Relaxed structures: P63/mmc Re(10-11) on P42/mbc SeO2(100)

6 cells of Re(10-11) on 2 of SeO2(100), with [1-210] along [010]; the film is strained by +0.3% and −0.1% in the plane and +0.1% along its normal. The learned potential PET-MAD placed the film on the substrate, for up to three pairs of terminations. DFT then relaxed up to 6 Å on each side of the interface, with the rest of the substrate held and the rest of the film rigid, and the same atoms of each slab alone.

The strained slab of P63/mmc Re(10-11) alone (Re72), relaxed in r2SCAN+rVV10:
72
Lattice="0 8.2437 0 -10.1184 0 0 0 0 24" pbc="T T F"
Re -3.958 0.934 6.686
Re -9.011 2.304 6.687
Re -3.785 3.657 6.675
Re -8.751 5.052 6.657
Re -3.694 6.428 6.658
Re -8.852 7.822 6.677
Re -1.129 3.735 6.945
Re -6.182 7.743 6.945
Re -1.112 0.906 6.976
Re -6.176 2.335 6.974
Re -6.109 5.072 6.962
Re -1.046 6.404 6.962
Re -7.702 0.933 8.673
Re -2.643 2.304 8.674
Re -7.706 3.685 8.691
Re -2.648 5.058 8.719
Re -7.707 6.422 8.717
Re -2.646 7.796 8.687
Re -4.952 0.934 8.997
Re -10.011 2.302 8.997
Re -4.95 3.673 8.991
Re -10.018 5.052 8.984
Re -4.959 6.428 8.984
Re -10.009 7.807 8.991
Re -1.553 0.93 10.798
Re -6.611 2.306 10.798
Re -1.546 3.677 10.799
Re -6.594 5.05 10.798
Re -1.536 6.431 10.798
Re -6.607 7.803 10.799
Re -8.938 0.933 11.134
Re -3.879 2.304 11.134
Re -8.937 3.679 11.125
Re -3.872 5.055 11.121
Re -8.931 6.425 11.121
Re -3.877 7.801 11.125
Re -5.451 0.931 12.873
Re -0.392 2.305 12.873
Re -5.451 3.679 12.873
Re -0.392 5.053 12.873
Re -5.451 6.426 12.873
Re -0.392 7.8 12.873
Re -2.732 0.932 13.226
Re -7.791 2.306 13.226
Re -2.732 3.68 13.226
Re -7.791 5.054 13.226
Re -2.732 6.428 13.226
Re -7.791 7.802 13.226
Re -9.402 0.932 15.035
Re -4.343 2.306 15.035
Re -9.402 3.68 15.035
Re -4.343 5.054 15.035
Re -9.402 6.428 15.035
Re -4.343 7.802 15.035
Re -6.677 0.934 15.343
Re -1.618 2.308 15.343
Re -6.677 3.682 15.343
Re -1.618 5.056 15.343
Re -6.677 6.43 15.343
Re -1.618 7.804 15.343
Re -3.188 0.934 17.045
Re -8.247 2.308 17.045
Re -3.188 3.682 17.045
Re -8.247 5.056 17.045
Re -3.188 6.43 17.045
Re -8.247 7.804 17.045
Re -0.472 0.927 17.328
Re -5.532 2.301 17.328
Re -0.472 3.675 17.328
Re -5.532 5.049 17.328
Re -0.472 6.423 17.328
Re -5.532 7.797 17.328
